Relaxed structures: Cmc21 BaZnF4(010) on Im-3 IrP3(110)

2 cells of BaZnF4(010) on 1 of IrP3(110), with [10-1] along [1-1-1]; the film is strained by −1.6% and −4.8% in the plane and +3.7% along its normal. The learned potential PET-MAD placed the film on the substrate, for up to three pairs of terminations. DFT then relaxed up to 6 Å on each side of the interface, with the rest of the substrate held and the rest of the film rigid, and the same atoms of each slab alone.

The interface (12 Ba, 48 F, 16 Ir, 48 P and 12 Zn atoms), relaxed in r2SCAN+rVV10:
136
Lattice="6.9451 0 0 -2.315 6.5479 0 0 0 60.48" pbc="T T F"
Ir 3.526 0.059 7.887
P 2.428 1.898 8.426
P 4.025 3.401 8.5
P 0.107 4.897 8.818
P 4.697 0.246 9.703
P 5.781 2.177 9.695
Ir 1.156 1.664 10.413
P -1.263 5.834 10.356
P 1.376 3.976 10.492
Ir 3.528 4.891 10.453
P 3.256 1.212 11.31
P 4.554 3.036 11.362
P 0.049 4.879 12.05
P 0.033 1.418 12.479
P 3.316 6.042 12.481
Ir 3.473 0 13.29
Ir -1.157 3.274 13.29
P 1.318 0.499 14.079
P 4.599 5.139 14.079
P 4.599 1.659 14.511
P 0.031 3.523 15.299
P 1.318 5.344 15.299
Ir 1.157 1.637 16.126
P 3.312 2.569 16.088
Ir 3.473 4.911 16.126
P 5.949 0.705 16.163
P -1.318 4.478 16.952
P -0.031 6.298 16.952
P 4.661 1.615 17.74
P 0.997 2.775 18.172
P 2.346 4.683 18.172
Ir 3.473 0 18.961
Ir -1.157 3.274 18.961
P 2.284 1.865 19.749
P 3.633 3.773 19.749
P -0.031 4.933 20.181
P 4.661 0.249 20.97
P 5.949 2.07 20.97
Ir 1.157 1.637 21.796
P 1.318 3.979 21.834
Ir 3.473 4.911 21.796
P -1.318 5.843 21.759
P 3.312 1.204 22.622
P 4.599 3.025 22.622
P 0.031 4.889 23.411
P 0.031 1.409 23.843
P 3.312 6.049 23.843
Ir 5.784 3.263 24.637
Ir 1.155 6.543 24.615
P 4.6 5.143 25.442
P 1.317 0.496 25.455
P 4.573 1.667 25.871
P 1.327 5.289 26.548
P 0.033 3.452 26.636
Ir 1.155 1.634 27.532
P 3.287 2.608 27.454
Ir 3.424 4.947 27.48
P 5.895 0.759 27.575
P 0.121 6.15 28.229
P -1.327 4.47 28.256
P 4.583 1.758 29.118
P 1.854 4.917 29.364
P 0.917 2.875 29.585
Ir 5.716 3.392 30.152
F -0.233 4.86 31.924
F 5.12 2.455 32.067
Ba 2.224 6.314 32.184
F 0.064 0.201 32.505
F 2.726 3.871 32.586
F 2.629 1.112 33.297
Ba 0.5 2.665 33.271
Zn -0.897 5.863 33.551
Zn 3.915 2.817 33.659
F 5.187 4.219 34.315
F 0.8 5.158 34.44
F 5.148 1.472 34.489
F 0.769 0.25 35.247
F 2.801 3.133 35.293
F 0.206 2.812 36.052
Zn 6.085 1.065 36.198
Zn 1.476 4.409 36.191
F 2.731 5.926 36.235
Ba 4.809 4.453 37.08
Ba 2.461 1.203 37.169
F 4.892 1.944 37.474
F 0.262 5.218 37.474
F 0.093 0.413 37.862
F 2.408 3.687 37.862
F 3.562 0.412 39.373
F -1.068 3.686 39.373
F 1.419 1.945 39.762
F 3.734 5.219 39.762
Ba 5.944 1.192 40.135
Ba 1.314 4.466 40.135
Zn 2.621 1.078 41.037
Zn 4.936 4.351 41.037
F 3.792 2.705 41.181
F -0.838 5.979 41.181
F 4.145 0.003 41.887
F -0.485 3.277 41.887
F 1.827 1.639 42.772
F 4.142 4.913 42.772
F 6.107 1.073 43.482
F 1.477 4.347 43.482
Zn 0.308 2.717 43.625
Zn 2.623 5.991 43.625
Ba 3.631 2.829 44.524
Ba -0.999 6.103 44.524
F 3.735 0.307 44.9
F -0.895 3.581 44.9
F 1.251 2.05 45.288
F 3.566 5.324 45.288
F 4.72 2.049 46.799
F 0.09 5.323 46.799
F 0.262 0.308 47.188
F 2.577 3.582 47.188
Ba 0.157 2.829 47.561
Ba 2.472 6.103 47.561
Zn 3.788 2.717 48.44
Zn -0.842 5.99 48.44
F 2.638 1.075 48.633
F 4.953 4.349 48.633
F 5.261 1.675 49.367
F 0.631 4.949 49.367
F 0.563 0.087 50.078
F 2.878 3.361 50.078
F 0.256 2.762 50.925
F 2.571 6.036 50.925
Zn 6.049 1.121 51.165
Zn 1.419 4.395 51.165
Ba 2.446 1.211 51.722
Ba 4.761 4.484 51.722
F 4.777 2.019 52.314
F 0.147 5.293 52.314
F 0.152 0.379 52.651
F 2.467 3.653 52.651

The strained slab of Cmc21 BaZnF4(010) alone (12 Ba, 48 F and 12 Zn atoms), relaxed in r2SCAN+rVV10:
72
Lattice="6.9451 0 0 -2.315 6.5479 0 0 0 34.56" pbc="T T F"
F 4.863 2.214 6.967
F -0.086 5.039 6.967
F 0.002 0.229 7.389
F 2.481 3.734 7.389
Ba 2.185 6.225 7.448
Ba 0.213 2.709 8.139
F 2.468 1.114 8.327
Zn 3.748 2.769 8.492
Zn -0.981 5.905 8.491
F 5.005 4.232 9.092
F 5.032 1.467 9.488
F 0.675 5.127 9.487
F 0.658 0.159 10.22
F 2.767 3.14 10.22
F 0.132 2.767 10.953
Zn 6.021 1.026 11.164
Zn 1.421 4.343 11.163
F 2.672 5.881 11.151
Ba 4.753 4.41 12
Ba 2.409 1.157 12.091
F 4.832 1.904 12.429
F 0.202 5.178 12.429
F 0.033 0.373 12.817
F 2.348 3.647 12.817
F 3.502 0.372 14.327
F -1.128 3.646 14.327
F 1.359 1.905 14.716
F 3.674 5.179 14.716
Ba 5.884 1.152 15.089
Ba 1.254 4.426 15.089
Zn 2.561 1.038 15.991
Zn 4.876 4.312 15.991
F 3.732 2.666 16.135
F -0.898 5.94 16.135
F -0.545 3.237 16.841
F 1.77 6.511 16.841
F 1.767 1.599 17.726
F 4.082 4.873 17.726
F 6.047 1.033 18.436
F 1.417 4.307 18.436
Zn 0.248 2.677 18.579
Zn 2.563 5.951 18.579
Ba 3.571 2.789 19.478
Ba -1.059 6.063 19.478
F 3.675 0.267 19.855
F -0.955 3.541 19.855
F 1.191 2.01 20.243
F 3.506 5.284 20.243
F 4.66 2.009 21.753
F 0.03 5.283 21.753
F 0.202 0.268 22.142
F 2.517 3.542 22.142
Ba 0.096 2.789 22.515
Ba 2.412 6.063 22.515
Zn 3.728 2.677 23.395
Zn -0.902 5.951 23.395
F 2.578 1.035 23.587
F 4.893 4.309 23.587
F 5.201 1.636 24.322
F 0.571 4.909 24.322
F 0.503 0.047 25.032
F 2.818 3.321 25.032
F 0.196 2.722 25.879
F 2.511 5.996 25.879
Zn 5.989 1.081 26.119
Zn 1.359 4.355 26.119
Ba 2.386 1.171 26.676
Ba 4.701 4.445 26.676
F 4.717 1.979 27.268
F 0.086 5.253 27.268
F 0.092 0.339 27.606
F 2.407 3.613 27.606
